Relaxed point defects in Bi4As2S3 (P-3m1)

Each is one defect in a periodic cell, named by the atoms that it adds and removes. Nearby atoms may have rearranged, and its site needn't be the most stable one. Unless it was free, the lattice is the bulk crystal's, which may come from another functional.

S in place of one As atom (As31Bi64S49, charge +1), relaxed in r2SCAN+rVV10:
144
Lattice="0 0 16.2386 16.436 0 0 8.218 14.234 0" pbc="T T T"
S 8.214 0.003 -0.001
S 6.164 3.559 0.001
S 10.27 3.558 0.001
S 4.11 7.119 0
S 8.216 7.117 -0.001
S 12.323 7.118 0.001
S 10.271 10.675 0.001
S 22.597 10.675 0.001
Bi 4.112 2.391 1.841
Bi 8.217 2.388 1.815
Bi 12.324 2.392 1.84
Bi 16.436 2.381 1.836
Bi 6.165 5.943 1.827
Bi 10.269 5.943 1.827
Bi 14.372 5.939 1.842
Bi 18.499 5.939 1.841
Bi 8.217 9.497 1.826
Bi 12.321 9.497 1.816
Bi 16.436 9.508 1.829
Bi 20.549 9.497 1.816
Bi 10.265 13.051 1.842
Bi 14.388 13.052 1.832
Bi 18.482 13.053 1.834
Bi 22.606 13.052 1.842
As 2.055 1.18 3.437
As 6.165 1.174 3.424
As 10.27 1.176 3.425
As 14.38 1.181 3.437
As 4.11 4.741 3.441
As 8.217 4.738 3.436
As 12.324 4.742 3.44
As 16.436 4.741 3.437
As 6.161 8.3 3.435
As 10.272 8.299 3.437
As 14.384 8.305 3.425
As 18.487 8.304 3.424
As 8.218 11.853 3.441
As 12.332 11.856 3.427
As 16.436 11.857 3.395
As 20.54 11.857 3.426
Bi 4.097 0.009 5.421
Bi 8.209 0.031 5.437
Bi 12.32 0.01 5.421
Bi 16.426 0.013 5.435
Bi 6.154 3.566 5.431
Bi 10.262 3.567 5.43
Bi 14.377 3.563 5.435
Bi 18.476 3.563 5.435
Bi 8.209 7.126 5.428
Bi 12.318 7.126 5.43
Bi 16.427 7.12 5.421
Bi 20.534 7.125 5.431
Bi 10.264 10.683 5.432
Bi 14.357 10.674 5.437
Bi 18.497 10.672 5.439
Bi 22.589 10.682 5.432
S 4.106 2.364 6.789
S 8.213 2.363 6.802
S 12.319 2.366 6.789
S 16.431 2.367 6.802
S 6.152 5.922 6.795
S 10.275 5.923 6.795
S 14.38 5.931 6.789
S 18.482 5.93 6.791
S 8.214 9.492 6.797
S 12.33 9.488 6.801
S 16.432 9.496 6.782
S 20.535 9.486 6.802
S 10.273 13.042 6.79
S 14.389 13.037 6.78
S 18.475 13.037 6.778
S 22.59 13.042 6.789
S 6.164 1.187 9.447
S 10.275 1.187 9.448
S 6.16 8.309 9.449
S 10.282 8.312 9.449
S 14.389 8.311 9.449
S 18.489 8.308 9.448
S 12.333 11.87 9.448
S 16.439 11.868 9.434
S 20.544 11.869 9.449
S 2.052 1.195 9.468
S 14.386 1.195 9.469
S 4.063 4.722 9.464
S 8.219 4.743 9.45
S 12.375 4.724 9.464
S 16.437 4.747 9.465
S 8.22 11.92 9.464
Bi 6.17 3.535 10.818
Bi 10.274 3.538 10.818
Bi 2.069 3.559 10.837
Bi 14.375 3.56 10.837
Bi 8.224 7.11 10.811
Bi 12.345 7.122 10.821
Bi 16.443 7.103 10.821
Bi 20.539 7.118 10.821
Bi 10.294 10.671 10.82
Bi 14.397 10.674 10.807
Bi 18.491 10.672 10.806
Bi 22.591 10.669 10.82
Bi 8.223 14.214 10.841
Bi 12.326 14.231 10.82
Bi 16.443 14.219 10.807
Bi 20.558 14.23 10.821
As 4.11 2.377 12.814
As 8.217 2.384 12.794
As 12.323 2.374 12.814
As 6.164 5.937 12.8
As 10.269 5.938 12.8
As 14.381 5.936 12.812
As 18.487 5.937 12.814
As 8.217 9.493 12.8
As 12.32 9.491 12.792
As 16.434 9.495 12.805
As 20.549 9.491 12.792
As 10.272 13.054 12.813
As 14.38 13.053 12.806
As 18.487 13.052 12.805
As 22.595 13.054 12.814
S 16.437 2.381 12.857
Bi 6.168 1.18 14.403
Bi 10.263 1.179 14.401
Bi 4.112 4.737 14.411
Bi 8.216 4.74 14.41
Bi 12.318 4.737 14.41
Bi 6.166 8.292 14.41
Bi 10.265 8.291 14.41
Bi 14.373 8.296 14.401
Bi 18.495 8.297 14.403
Bi 8.215 11.846 14.41
Bi 12.324 11.844 14.402
Bi 20.543 11.843 14.402
Bi 16.434 11.851 14.408
Bi 2.08 1.163 14.47
Bi 14.35 1.162 14.472
Bi 16.433 4.763 14.474
S 4.027 0.049 16.171
S 12.408 0.048 16.171
S 16.436 0.009 16.233
S 14.386 3.556 16.235
S 18.484 3.557 16.235
S 16.436 7.019 16.171
S 14.375 10.671 16.235
S 18.492 10.675 16.237
